Relaxed point defects in CO2 (Pa-3)

Each is one defect in a periodic cell, named by the atoms that it adds and removes. Nearby atoms may have rearranged, and its site needn't be the most stable one. Unless it was free, the lattice is the bulk crystal's, which may come from another functional.

One interstitial Fe atom (C32FeO64, charge +2, atomic moments summing to 3.9 μB), loosely relaxed in r2SCAN+rVV10:
97
Lattice="10.8845 0 0 0 10.8845 0 0 0 10.8845" pbc="T T T"
C 8.273 2.833 0.049
C 10.871 5.669 0.026
C 5.695 0.091 0.072
C 2.608 3.003 0.086
O 0.667 0.403 0.443
O 2.307 8.865 0.385
O 6.597 0.578 0.599
O 2.089 3.906 0.578
O 6.072 5.997 0.601
O 7.304 8.691 0.623
O 7.498 3.42 0.694
O 0.631 6.413 0.659
O 3.104 0.467 2.048
O 4.693 3.298 2.017
O 8.831 6.194 2.046
O 4.702 8.908 1.988
O 10.292 8.873 1.983
O 9.094 0.675 2.097
O 10.21 3.491 2.143
O 3.347 6.287 2.204
C 8.35 0.037 2.737
C 5.448 2.737 2.715
C 10.878 2.749 2.744
C 8.16 5.518 2.725
C 5.378 8.23 2.665
C 10.86 8.178 2.736
C 2.689 5.548 2.824
C 2.624 10.823 2.993
O 0.686 1.995 3.312
O 6.047 7.556 3.337
O 6.191 2.143 3.389
O 2.023 4.799 3.422
O 7.487 4.84 3.394
O 7.595 10.283 3.354
O 0.576 7.508 3.476
O 2.139 10.286 3.89
O 3.373 2.098 4.498
O 4.911 10.262 4.604
O 4.767 4.774 4.693
O 8.897 2.059 4.771
O 10.206 4.78 4.829
O 8.767 7.499 4.767
O 10.178 10.201 4.788
O 3.319 7.538 4.886
C 2.74 2.741 5.243
C 5.531 0.036 5.345
C 8.219 2.735 5.442
C 5.442 5.446 5.372
C 8.089 8.165 5.444
C 10.872 5.454 5.51
C 10.774 10.864 5.541
C 2.685 8.162 5.638
O 2.107 3.362 5.999
O 6.131 0.7 6.093
O 7.539 3.402 6.116
O 6.107 6.121 6.053
O 7.413 8.841 6.118
O 0.662 6.125 6.188
O 0.507 0.637 6.285
O 2.05 8.808 6.379
O 3.288 0.616 6.986
O 4.85 3.397 7.409
O 8.708 0.624 7.541
O 10.255 3.352 7.547
O 3.408 6.102 7.462
O 8.826 6.07 7.49
O 10.123 8.764 7.494
O 4.733 8.901 7.58
C 2.797 0.083 7.881
C 5.452 2.727 8.149
C 2.742 5.354 8.06
C 5.431 8.15 8.143
C 0.045 2.68 8.213
C 8.159 5.386 8.16
C 10.866 8.167 8.165
C 7.949 10.87 8.153
O 2.082 4.615 8.681
O 6.105 7.41 8.741
O 7.494 4.704 8.838
O 7.202 10.231 8.788
O 2.312 10.443 8.826
O 0.727 2.001 8.886
O 6.021 2.034 8.902
O 0.737 7.604 8.86
O 4.803 4.499 10.22
O 8.808 7.486 10.19
O 9.039 2.226 10.293
O 10.25 4.914 10.277
O 3.346 7.006 10.309
O 9.694 10.33 10.282
O 4.745 10.5 10.433
O 3.114 2.045 10.491
C 2.82 7.908 10.795
C 10.598 10.815 10.806
Fe 2.704 0.015 10.878
C 5.449 5.242 10.853
C 8.051 8.077 10.852

One interstitial Fe atom (C32FeO64, atomic moments summing to 2.1 μB), loosely relaxed in r2SCAN+rVV10:
97
Lattice="10.8845 0 0 0 10.8845 0 0 0 10.8845" pbc="T T T"
C 5.502 5.442 0.043
C 2.694 8.064 0.005
C 10.883 10.881 0.014
C 2.832 2.82 0.35
O 5.86 0.588 0.513
O 1.879 3.533 0.515
O 7.417 3.341 0.624
O 7.474 8.907 0.638
O 0.684 0.616 0.726
O 0.65 6.162 0.671
O 6.145 6.195 0.658
O 2.062 8.776 0.682
Fe 4.462 2.199 1.135
O 3.454 0.446 2.034
O 8.717 0.718 2.012
O 10.167 3.408 2.024
O 3.4 6.099 2.028
O 8.84 6.139 2.031
O 4.786 8.789 2.02
O 10.18 8.85 2.03
O 4.91 3.634 2.337
C 8.102 0.02 2.719
C 5.477 2.585 2.743
C 10.88 2.737 2.659
C 2.72 5.424 2.695
C 8.179 5.479 2.734
C 5.45 8.135 2.724
C 10.847 8.165 2.702
C 2.721 10.754 2.739
O 0.703 2.061 3.298
O 2.039 4.756 3.368
O 7.515 4.82 3.43
O 0.633 7.488 3.375
O 6.116 7.483 3.425
O 1.998 10.165 3.432
O 7.486 10.196 3.412
O 6.222 2.143 3.575
O 3.347 1.996 4.719
O 3.371 7.526 4.736
O 4.782 10.274 4.701
O 8.911 2.079 4.787
O 10.236 4.782 4.763
O 8.856 7.501 4.758
O 10.184 10.234 4.756
O 4.693 4.793 4.899
C 5.44 0.019 5.434
C 10.866 0.019 5.426
C 2.699 2.703 5.386
C 0.024 5.459 5.434
C 2.709 8.178 5.442
C 8.191 8.174 5.442
C 8.209 2.73 5.456
C 5.441 5.449 5.505
O 0.668 0.687 6.094
O 2.05 3.404 6.055
O 7.521 3.379 6.141
O 0.697 6.139 6.104
O 6.187 6.111 6.115
O 2.047 8.837 6.143
O 7.526 8.847 6.125
O 6.094 0.64 6.174
O 4.819 8.759 7.328
O 3.374 0.692 7.519
O 8.849 0.69 7.476
O 4.757 3.396 7.511
O 10.267 3.409 7.514
O 3.428 6.139 7.456
O 8.864 6.104 7.49
O 10.205 8.852 7.479
C 5.471 8.096 8.032
C 2.726 5.459 8.097
C 2.698 0.015 8.189
C 8.175 0.019 8.15
C 0.05 2.717 8.178
C 5.415 2.714 8.188
C 8.19 5.424 8.157
C 10.877 8.179 8.158
O 2.031 4.781 8.742
O 6.122 7.443 8.749
O 0.713 2.02 8.838
O 7.512 4.748 8.826
O 0.663 7.509 8.837
O 7.497 10.234 8.828
O 6.073 2.031 8.873
O 2.035 10.211 8.859
O 4.843 9.892 10.012
O 8.892 2.098 10.192
O 10.193 4.817 10.2
O 3.336 7.365 10.211
O 8.823 7.538 10.196
O 10.194 10.258 10.191
O 4.861 4.68 10.314
O 3.351 1.977 10.442
C 5.367 10.666 10.697
C 8.162 2.725 10.85
C 10.872 5.48 10.878
C 8.15 8.222 10.859

One interstitial Fe atom (C32FeO64, charge -2), loosely relaxed in r2SCAN+rVV10:
97
Lattice="10.8845 0 0 0 10.8845 0 0 0 10.8845" pbc="T T T"
C 7.922 2.712 0.004
C 10.803 5.484 0.035
O 1.897 8.726 0.099
Fe 3.592 10.123 0.086
C 8.323 8.099 0.186
C 5.318 10.734 0.27
O 0.034 0.932 0.465
O 6.102 0.682 0.703
O 7.299 3.417 0.696
O 6.102 6.23 0.726
O 1.814 3.505 0.755
O 0.543 6.149 0.758
O 2.562 0.683 1.031
O 7.828 8.751 1.015
C 2.824 10.571 1.761
O 4.551 3.091 2.029
O 10.065 3.359 2.034
O 3.468 5.943 2.044
O 10.556 9.059 1.995
O 8.667 0.72 2.144
O 8.785 6.024 2.106
O 4.941 8.617 2.399
C 0.356 8.351 2.618
C 5.281 2.471 2.696
C 10.785 2.68 2.655
C 8.134 5.303 2.749
C 2.726 5.367 2.733
C 8.034 0.007 2.813
O 2.583 10.186 2.886
C 5.652 7.93 3.003
O 0.613 2.014 3.294
O 0.996 7.618 3.265
O 5.999 1.893 3.414
O 7.486 4.582 3.4
O 1.988 4.786 3.429
O 7.424 10.18 3.512
O 6.367 7.235 3.622
O 10.177 4.841 4.684
O 10.375 10.306 4.665
O 8.792 2.036 4.793
O 4.741 4.689 4.776
O 3.519 7.433 4.835
O 9.067 7.618 4.754
O 3.33 1.981 4.922
O 4.732 10.113 5.015
C 10.88 5.51 5.334
C 0.1 0.124 5.372
C 2.803 8.189 5.366
C 8.307 8.208 5.415
C 2.646 2.715 5.516
C 8.087 2.69 5.454
C 5.407 5.318 5.499
C 5.39 10.846 5.635
O 2.081 8.924 5.91
O 0.691 6.179 5.988
O 0.694 0.831 6.083
O 7.384 3.349 6.11
O 1.961 3.458 6.103
O 7.545 8.795 6.075
O 6.066 0.702 6.236
O 6.08 5.944 6.217
O 10.094 3.578 7.317
O 10.259 9.09 7.349
O 3.395 6.073 7.448
O 8.844 6.264 7.448
O 8.779 0.821 7.504
O 4.545 3.193 7.462
O 4.815 8.66 7.565
C 0.045 8.383 7.997
C 8.108 0.073 8.105
C 10.75 2.994 8.094
C 8.23 5.533 8.122
C 5.307 2.665 8.175
C 2.676 5.57 8.217
C 5.536 8.03 8.23
O 3.868 0.245 8.58
O 0.693 7.644 8.62
O 7.438 10.209 8.694
O 7.622 4.793 8.785
O 6.298 7.386 8.838
O 6.098 2.172 8.87
O 0.515 2.419 8.866
O 1.936 5.024 8.936
O 1.643 10.766 9.025
C 2.85 10.828 9.205
O 3.306 2.643 10.068
O 4.938 4.914 10.075
O 3.518 7.348 10.07
O 9.965 10.101 10.09
O 8.573 2.044 10.189
O 10.165 4.817 10.201
O 8.828 7.432 10.255
C 3.011 8.351 10.558
C 10.48 0.068 10.707
O 5.403 9.55 10.663
C 5.504 5.593 10.835
C 2.56 3.049 10.86

One interstitial Fe atom (C32FeO64, charge -3, atomic moments summing to 2.8 μB), loosely relaxed in r2SCAN+rVV10:
97
Lattice="10.8845 0 0 0 10.8845 0 0 0 10.8845" pbc="T T T"
C 10.787 5.459 0.011
Fe 3.524 10.215 0.06
C 2.656 2.892 0.17
C 8.318 8.096 0.277
O 0.343 0.852 0.393
O 2.431 8.295 0.48
C 5.315 10.83 0.489
O 7.409 3.472 0.622
O 6.045 6.243 0.689
O 1.908 3.564 0.778
O 0.486 6.104 0.783
O 6.025 0.838 0.965
O 7.968 8.684 1.218
O 10.825 9.076 1.79
C 2.856 0.141 1.851
O 2.902 1.401 1.911
O 10.142 3.372 1.934
O 4.833 3.454 1.98
O 8.737 5.95 2.039
O 8.701 0.789 2.066
O 3.471 5.956 2.068
O 4.86 8.602 2.393
C 0.62 8.443 2.496
C 7.993 0.123 2.712
C 5.294 2.67 2.711
C 10.767 2.716 2.675
C 8.118 5.249 2.731
O 2.426 10.244 2.726
C 2.714 5.4 2.753
C 5.601 7.928 2.971
O 1.164 7.721 3.239
O 0.477 2.073 3.439
O 7.504 4.547 3.434
O 7.344 10.333 3.41
O 5.798 1.992 3.52
O 1.963 4.843 3.457
O 6.349 7.242 3.565
O 10.337 10.234 4.595
O 10.179 4.803 4.723
O 9.099 7.54 4.673
O 8.667 1.993 4.808
O 4.727 4.684 4.826
O 3.572 7.434 4.861
O 4.654 10.184 4.879
O 3.283 1.963 5.028
C 0.068 0.045 5.306
C 8.37 8.206 5.296
C 10.863 5.483 5.382
C 2.834 8.179 5.376
C 7.978 2.638 5.493
C 5.433 5.326 5.497
C 2.562 2.691 5.577
C 5.312 10.859 5.56
O 2.088 8.896 5.91
O 7.638 8.864 5.92
O 0.654 0.746 6.028
O 0.649 6.166 6.047
O 1.84 3.436 6.119
O 5.998 0.654 6.221
O 7.296 3.296 6.173
O 6.152 5.959 6.161
O 3.455 5.866 7.322
O 4.971 8.681 7.286
O 10.032 3.489 7.389
O 10.276 9.031 7.351
O 8.748 0.764 7.466
O 8.795 6.224 7.463
O 4.416 3.03 7.6
C 8.106 10.858 8.043
C 10.777 2.931 8.104
C 8.159 5.516 8.14
C 5.518 8.037 8.09
C 10.857 8.371 8.123
C 2.728 5.503 8.161
C 5.197 2.475 8.269
O 3.596 0.15 8.378
O 7.466 10.068 8.606
O 0.628 2.383 8.814
O 7.529 4.798 8.807
O 6.176 7.383 8.802
O 6.027 1.977 8.916
O 1.972 5.063 8.933
O 0.502 7.643 8.861
O 1.461 10.468 8.925
C 2.692 10.589 9.114
O 3.469 7.585 9.458
O 10.177 4.819 10.129
O 4.793 4.926 10.111
O 8.634 2.022 10.151
O 8.686 7.48 10.24
O 9.887 10.189 10.158
O 3.371 2.399 10.273
C 3.095 8.41 10.304
C 10.611 0.062 10.682
C 8.007 2.727 10.835
C 5.408 5.598 10.837
O 5.598 9.733 10.803

One interstitial Fe atom (C32FeO64, charge -1, atomic moments summing to 3 μB), loosely relaxed in r2SCAN+rVV10:
97
Lattice="10.8845 0 0 0 10.8845 0 0 0 10.8845" pbc="T T T"
C 8.191 8.228 0.078
C 5.544 0.054 0.293
O 2.958 8.687 0.507
O 2.02 3.625 0.621
O 0.57 6.232 0.609
O 6.06 6.358 0.638
Fe 3.521 10.545 0.625
O 0.524 0.94 0.723
O 7.511 3.543 0.654
O 6.291 0.852 0.781
O 7.724 8.934 0.88
O 10.564 8.951 1.83
O 4.865 3.468 2.031
O 10.207 3.47 2.041
O 3.473 6.1 2.018
O 8.894 0.748 2.129
O 3.277 1.037 2.06
O 8.809 6.159 2.052
O 5.026 9.048 2.294
C 2.703 10.873 2.428
C 0.252 8.232 2.55
C 10.882 2.814 2.734
C 2.759 5.46 2.68
C 8.164 5.453 2.721
C 8.22 0.083 2.808
C 5.456 2.764 2.75
C 5.63 8.228 2.856
O 2.046 4.815 3.345
O 0.803 7.5 3.27
O 2.059 10.319 3.265
O 0.667 2.159 3.427
O 7.519 4.748 3.392
O 6.246 7.416 3.426
O 6.05 2.072 3.479
O 7.547 10.301 3.492
O 10.163 4.776 4.696
O 3.549 7.448 4.659
O 8.917 7.574 4.726
O 10.306 10.242 4.728
O 8.818 2.075 4.782
O 4.743 4.681 4.756
O 4.773 10.195 4.819
O 3.384 1.945 4.918
C 2.768 8.146 5.184
C 10.866 5.459 5.331
C 0.091 0.034 5.407
C 5.398 5.382 5.422
C 8.176 8.198 5.377
C 2.67 2.684 5.47
C 8.125 2.72 5.464
C 5.379 10.876 5.544
O 1.993 8.838 5.703
O 1.963 3.426 6.027
O 0.679 6.143 5.965
O 7.426 8.82 6.019
O 0.743 0.725 6.081
O 7.429 3.366 6.142
O 6.062 6.076 6.082
O 5.989 0.676 6.269
O 3.386 5.969 7.228
O 8.683 6.048 7.307
O 10.018 8.748 7.348
O 8.844 0.702 7.436
O 10.181 3.419 7.439
O 4.669 3.233 7.515
O 4.694 8.931 7.501
C 2.703 5.39 7.976
C 10.574 7.957 8.008
C 10.859 2.783 8.149
C 8.073 5.41 8.069
C 5.335 8.181 8.125
C 8.229 10.854 8.106
C 5.411 2.642 8.197
O 1.603 9.473 8.264
O 2.024 4.757 8.684
O 0.166 7.116 8.657
O 5.988 7.438 8.745
O 7.458 4.77 8.826
O 7.606 10.126 8.772
O 6.154 2.048 8.871
O 0.648 2.149 8.858
C 2.235 9.596 9.297
O 2.908 7.283 9.638
O 2.55 10.738 9.863
C 2.743 8.385 10.141
O 8.783 2.113 10.202
O 10.198 4.754 10.196
O 4.783 4.95 10.167
O 8.664 7.517 10.167
O 10.245 10.401 10.168
O 3.563 2.385 10.27
O 5.326 10.006 10.415
C 10.832 5.496 10.839
C 5.411 5.662 10.843
C 10.83 0.233 10.878
C 8.145 2.825 10.871
C 2.789 3.011 10.879

One interstitial Fe atom (C32FeO64, charge +1, atomic moments summing to 3 μB), loosely relaxed in r2SCAN+rVV10:
97
Lattice="10.8845 0 0 0 10.8845 0 0 0 10.8845" pbc="T T T"
C 2.434 2.726 0.037
C 8.16 2.706 0.043
C 10.792 5.521 0.012
C 8.129 8.315 0.001
C 0.054 10.802 0.004
C 5.529 5.309 0.116
O 1.451 3.332 0.327
O 5.75 0.816 0.438
O 6.145 6.209 0.5
O 2.13 8.732 0.597
O 0.763 0.504 0.723
Fe 4.27 2.5 0.698
O 7.422 3.293 0.74
O 0.647 6.135 0.675
O 7.455 9.01 0.659
O 8.817 0.665 2.043
O 3.461 6.045 2.02
O 10.191 8.827 2.012
O 3.513 0.839 2.092
O 8.817 6.141 2.086
O 4.788 8.987 2.065
O 10.053 3.393 2.155
O 4.968 3.326 2.431
C 2.81 0.118 2.699
C 10.854 2.754 2.713
C 2.725 5.453 2.712
C 0.001 8.179 2.692
C 5.442 8.234 2.675
C 8.192 10.854 2.743
C 8.159 5.459 2.763
C 5.66 2.728 3.181
O 0.772 2.112 3.269
O 6.096 7.477 3.273
O 2.134 10.283 3.302
O 2.01 4.833 3.392
O 7.482 4.773 3.428
O 0.699 7.536 3.371
O 7.539 10.178 3.436
O 6.339 2.109 3.878
O 3.412 7.473 4.694
O 10.252 10.196 4.711
O 3.434 2.071 4.754
O 4.78 4.77 4.772
O 10.197 4.807 4.78
O 8.852 7.477 4.782
O 4.809 10.229 4.776
O 9.052 2.09 4.904
C 2.737 2.726 5.429
C 5.453 5.47 5.424
C 2.735 8.152 5.362
C 0.045 10.867 5.384
C 10.871 5.478 5.458
C 8.193 8.157 5.465
C 5.457 10.825 5.544
C 8.344 2.735 5.572
O 0.727 0.657 6.049
O 2.062 8.838 6.024
O 2.049 3.384 6.1
O 0.664 6.147 6.133
O 6.129 6.163 6.072
O 7.527 8.836 6.142
O 7.613 3.372 6.222
O 6.105 0.557 6.294
O 3.363 0.68 7.448
O 4.813 3.443 7.417
O 3.374 6.122 7.398
O 4.764 8.791 7.375
O 8.891 0.658 7.482
O 10.252 3.446 7.527
O 10.23 8.807 7.458
O 8.787 6.093 7.564
C 5.444 8.118 8.044
C 0.004 2.681 8.139
C 5.435 2.741 8.11
C 2.726 5.44 8.09
C 2.704 10.848 8.095
C 8.207 0.007 8.166
C 8.09 5.434 8.226
C 0.006 8.139 8.151
O 0.637 1.915 8.749
O 6.117 7.451 8.725
O 6.042 2.048 8.829
O 2.096 4.751 8.792
O 0.665 7.472 8.847
O 2.065 10.13 8.756
O 7.387 4.771 8.885
O 7.515 10.248 8.854
O 4.914 9.905 10.082
O 3.015 1.894 10.177
O 8.875 2.105 10.234
O 10.048 4.908 10.238
O 3.403 7.262 10.188
O 8.792 7.613 10.233
O 10.223 10.216 10.177
O 4.897 4.385 10.626
C 5.352 10.783 10.696
C 2.757 7.993 10.832

One interstitial Fe atom (C32FeO64, charge -4), loosely relaxed in r2SCAN+rVV10:
97
Lattice="10.8845 0 0 0 10.8845 0 0 0 10.8845" pbc="T T T"
C 5.052 0.177 0.125
C 5.481 5.556 0.14
C 8.378 7.998 0.094
C 10.767 10.699 0.108
O 0.861 5.912 0.431
O 2.05 8.876 0.432
C 2.914 2.587 0.464
O 7.47 3.364 0.534
O 1.859 3.181 0.627
O 6.157 0.43 0.672
O 7.694 8.614 0.806
O 0.39 0.507 0.889
O 6.051 6.152 0.966
Fe 4.335 1.582 1.123
O 8.791 5.755 1.738
O 10.315 8.556 1.76
O 10.202 3.218 2.047
O 3.233 6.216 1.989
O 4.748 8.717 1.982
C 3.189 0.352 2.051
O 8.694 0.619 2.08
O 4.797 3.743 2.127
C 5.391 2.667 2.352
C 0.12 2.668 2.696
C 8.218 5.414 2.692
C 0.143 8.092 2.658
C 7.984 10.862 2.74
C 2.696 5.517 2.753
O 4.039 0.549 2.868
C 5.24 8.142 2.865
O 6.302 2.289 3.078
O 0.311 6.949 3.091
O 0.872 9.175 3.345
O 0.888 2.123 3.381
O 7.299 10.199 3.418
O 2.187 4.793 3.512
O 7.63 5.076 3.642
O 5.765 7.559 3.733
O 2.598 8.06 4.34
C 1.717 8.906 4.35
O 8.815 2.153 4.674
O 8.815 7.661 4.714
O 10.328 4.783 4.756
O 3.48 2.13 5.022
O 4.773 4.964 4.964
O 4.78 10.035 5.107
O 10.191 10.303 5.189
C 0.085 5.563 5.341
C 8.144 2.787 5.379
C 8.218 8.367 5.422
O 1.591 9.735 5.391
C 5.437 0.003 5.543
C 2.717 2.799 5.59
C 5.508 5.573 5.628
C 0.393 10.702 5.579
O 6.105 0.846 6.008
O 0.706 6.303 5.996
O 7.489 3.429 6.108
O 7.583 9.03 6.145
O 0.796 0.814 6.184
O 1.988 3.509 6.167
O 6.247 6.181 6.303
O 10.253 3.244 7.473
O 9.002 6.012 7.46
O 3.481 6.137 7.49
O 3.507 0.738 7.627
O 8.753 0.763 7.582
O 4.758 3.446 7.614
O 10.137 8.727 7.609
O 4.89 8.84 7.669
C 0.039 2.545 8.13
C 8.294 5.373 8.132
C 2.778 5.455 8.126
C 2.766 10.831 8.055
C 5.446 2.741 8.24
C 0.023 8.075 8.189
C 8.16 10.879 8.227
C 5.56 8.206 8.378
O 2.038 10.034 8.497
O 0.695 1.888 8.832
O 6.171 2.047 8.832
O 7.581 4.739 8.801
O 2.075 4.776 8.76
O 0.787 7.408 8.767
O 7.561 10.115 8.873
O 6.244 7.535 9.049
O 10.259 4.54 10.155
O 4.934 4.987 10.168
O 8.997 7.364 10.213
O 3.522 7.489 10.156
O 10.261 10.054 10.155
O 4.637 10.276 10.159
O 8.822 1.84 10.284
O 3.762 2.481 10.382
C 0.131 5.21 10.748
C 2.795 8.198 10.739
C 8.139 2.588 10.865
